Relaxed structures from a DFT study of cleavage through a sheet of interstitial Li in the (10-10) plane of AlN (P63mc); wurtzite structure, 1.62 Li per nm² or 1 per 4 primitive cells of the plane, neutral cell, cut between atomic planes 1.79 Å apart, with Al and N outermost on both sides

They can include metastable forms, forms that only their symmetry keeps from distorting, and reference structures, such as a clean host or a free molecule. Many lattices were held, and may come from another functional. Learned potentials proposed many of the starting structures, and made any amorphous part.

A slab (32 Al, 1 Li and 32 N atoms), relaxed in r2SCAN with the first 16 atoms held:
65
Lattice="6.2097 -4.9754 0 6.2097 4.9754 0 0 0 21.5" pbc="T T F"
N 6.209 -4.375 9.835
Al 3.104 -2.476 9.835
Al 6.209 -2.476 9.835
Al 9.314 -2.476 9.835
N 3.104 0.6 9.835
N 6.209 0.6 9.835
N 9.314 0.6 9.835
Al 6.209 2.499 9.835
Al 6.209 -4.964 11.628
N 3.104 -1.887 11.628
N 6.209 -1.887 11.628
N 9.314 -1.887 11.628
Al 3.104 0.011 11.628
Al 6.209 0.011 11.628
Al 9.314 0.011 11.628
N 6.209 3.088 11.628
N 3.104 -2.379 6.31
N 6.209 -2.378 6.31
N 9.314 -2.378 6.31
N 6.21 2.597 6.31
Al 6.209 -4.106 6.571
Al 3.104 0.869 6.571
Al 6.209 0.869 6.571
Al 9.314 0.869 6.571
Al 4.657 -1.788 7.028
Al 7.762 -1.788 7.028
Al 4.657 3.188 7.028
Al 7.762 3.188 7.028
N 1.552 0.104 7.106
N 4.657 0.105 7.105
N 7.762 0.105 7.107
N 10.867 0.105 7.105
N 4.656 -1.898 8.984
N 7.762 -1.899 8.984
Al 1.552 -0.027 9.02
Al 4.657 -0.028 9.019
Al 7.762 -0.029 9.021
Al 10.867 -0.028 9.019
N 4.657 3.077 8.984
N 7.762 3.078 8.986
Al 4.67 -2.488 12.502
Al 7.762 -2.476 12.482
N 1.552 0.604 12.479
N 4.644 0.593 12.528
N 7.762 0.595 12.5
N 10.879 0.593 12.528
Al 4.644 2.487 12.502
Al 7.762 2.471 12.469
N 4.671 -1.873 14.345
N 7.762 -1.866 14.264
Al 1.552 0.029 14.275
N 4.643 3.103 14.345
N 7.762 3.108 14.305
Al 4.632 0.033 14.417
Al 7.762 0.019 14.382
Al 10.891 0.033 14.417
Al 6.204 2.359 14.942
Al 9.32 2.359 14.942
Al 6.249 -2.541 15.097
N 6.204 0.612 15.148
N 9.32 0.612 15.148
Al 3.065 2.435 15.097
N 6.272 -4.364 15.209
N 3.042 0.612 15.209
Li 1.552 0.677 16.668

A slab (32 Al, 1 Li and 32 N atoms, net moment 1 μB), relaxed in r2SCAN with the first 16 atoms held:
65
Lattice="6.2097 -4.9754 0 6.2097 4.9754 0 0 0 21.5" pbc="T T F"
N 6.209 -4.375 9.835
Al 3.104 -2.476 9.835
Al 6.209 -2.476 9.835
Al 9.314 -2.476 9.835
N 3.104 0.6 9.835
N 6.209 0.6 9.835
N 9.314 0.6 9.835
Al 6.209 2.499 9.835
Al 6.209 -4.964 11.628
N 3.104 -1.887 11.628
N 6.209 -1.887 11.628
N 9.314 -1.887 11.628
Al 3.104 0.011 11.628
Al 6.209 0.011 11.628
Al 9.314 0.011 11.628
N 6.209 3.088 11.628
N 3.104 -2.38 6.31
N 6.209 -2.379 6.309
N 9.314 -2.38 6.31
N 6.21 2.596 6.309
Al 6.209 -4.107 6.571
Al 3.104 0.868 6.571
Al 6.209 0.868 6.571
Al 9.314 0.868 6.572
Al 4.656 -1.789 7.028
Al 7.761 -1.789 7.028
Al 4.657 3.186 7.028
Al 7.761 3.186 7.029
N 1.551 0.103 7.106
N 4.657 0.103 7.105
N 7.762 0.104 7.107
N 10.867 0.103 7.105
N 4.656 -1.899 8.984
N 7.762 -1.9 8.984
Al 1.552 -0.028 9.02
Al 4.656 -0.029 9.019
Al 7.762 -0.03 9.021
Al 10.867 -0.029 9.02
N 4.657 3.076 8.983
N 7.762 3.077 8.987
Al 4.671 -2.487 12.502
Al 7.764 -2.477 12.48
N 1.551 0.603 12.479
N 4.646 0.594 12.526
N 7.762 0.597 12.497
N 10.879 0.594 12.528
Al 4.642 2.489 12.507
Al 7.761 2.472 12.466
N 4.675 -1.87 14.349
N 7.766 -1.861 14.252
Al 1.553 0.03 14.278
N 7.76 3.108 14.302
Al 4.632 0.038 14.414
Al 7.764 0.021 14.378
Al 10.891 0.035 14.419
N 4.64 3.105 14.352
Al 6.202 2.357 14.937
Al 9.32 2.362 14.936
Al 6.261 -2.54 15.079
N 6.206 0.611 15.147
N 9.319 0.617 15.148
Al 3.057 2.441 15.12
N 6.272 -4.358 15.208
N 3.045 0.611 15.201
Li 1.589 0.725 16.668

A periodic cell of the crystal with a sheet of the guest (32 Al, 1 Li and 32 N atoms), relaxed in r2SCAN with its height free:
65
Lattice="6.2097 -4.9754 0 6.2097 4.9754 0 0 0 10.8167" pbc="T T T"
N 3.12 -1.928 0.89
N 6.246 -1.87 0.872
N 9.287 -1.87 0.872
Al 3.094 -0.029 0.892
Al 6.121 0.082 0.943
Al 9.412 0.082 0.943
N 6.203 3.047 0.89
Al 6.229 4.946 0.892
Al 4.693 -2.461 1.801
N 1.557 0.553 1.807
N 4.599 0.617 1.821
N 7.766 0.564 1.772
N 10.934 0.617 1.821
Al 4.63 2.514 1.801
Al 7.766 2.474 1.794
Al 7.766 -2.547 1.856
N 4.67 -1.897 3.596
N 7.766 -1.915 3.613
Al 1.557 -0.025 3.614
Al 4.646 -0.001 3.613
Al 7.766 -0.015 3.589
Al 10.887 -0.001 3.613
N 4.654 3.079 3.596
N 7.766 3.055 3.59
N 6.222 -4.395 4.513
Al 6.212 -2.498 4.514
N 3.102 0.581 4.513
N 6.211 0.58 4.483
N 9.322 0.58 4.483
Al 3.111 2.477 4.514
Al 6.21 2.479 4.492
Al 9.323 2.479 4.492
N 3.113 -1.899 6.286
N 6.216 -1.908 6.309
N 9.317 -1.908 6.309
Al 0.005 -0.003 6.307
Al 3.109 -0.003 6.307
Al 6.206 -0.011 6.275
Al 9.327 -0.011 6.275
N 6.21 3.076 6.286
N 7.766 0.608 7.135
Al 4.654 -2.505 7.188
Al 7.766 -2.49 7.216
N 1.557 0.585 7.219
N 4.669 0.572 7.205
N 10.864 0.572 7.205
Al 4.669 2.47 7.188
Al 7.766 2.503 7.17
Al 7.766 0.066 8.887
N 4.647 -1.936 8.991
N 7.766 -1.885 9.036
Al 1.557 -0.031 8.999
Al 4.676 -0.04 8.995
Al 10.857 -0.04 8.995
N 4.676 3.039 8.991
N 7.766 3.045 8.989
N 6.204 -4.433 9.906
Al 6.164 -2.56 9.878
N 3.119 0.542 9.906
N 6.236 0.553 9.915
N 9.297 0.553 9.915
Al 3.159 2.415 9.878
Al 6.224 2.466 9.904
Al 9.309 2.466 9.904
Li 7.766 -1.101 10.801
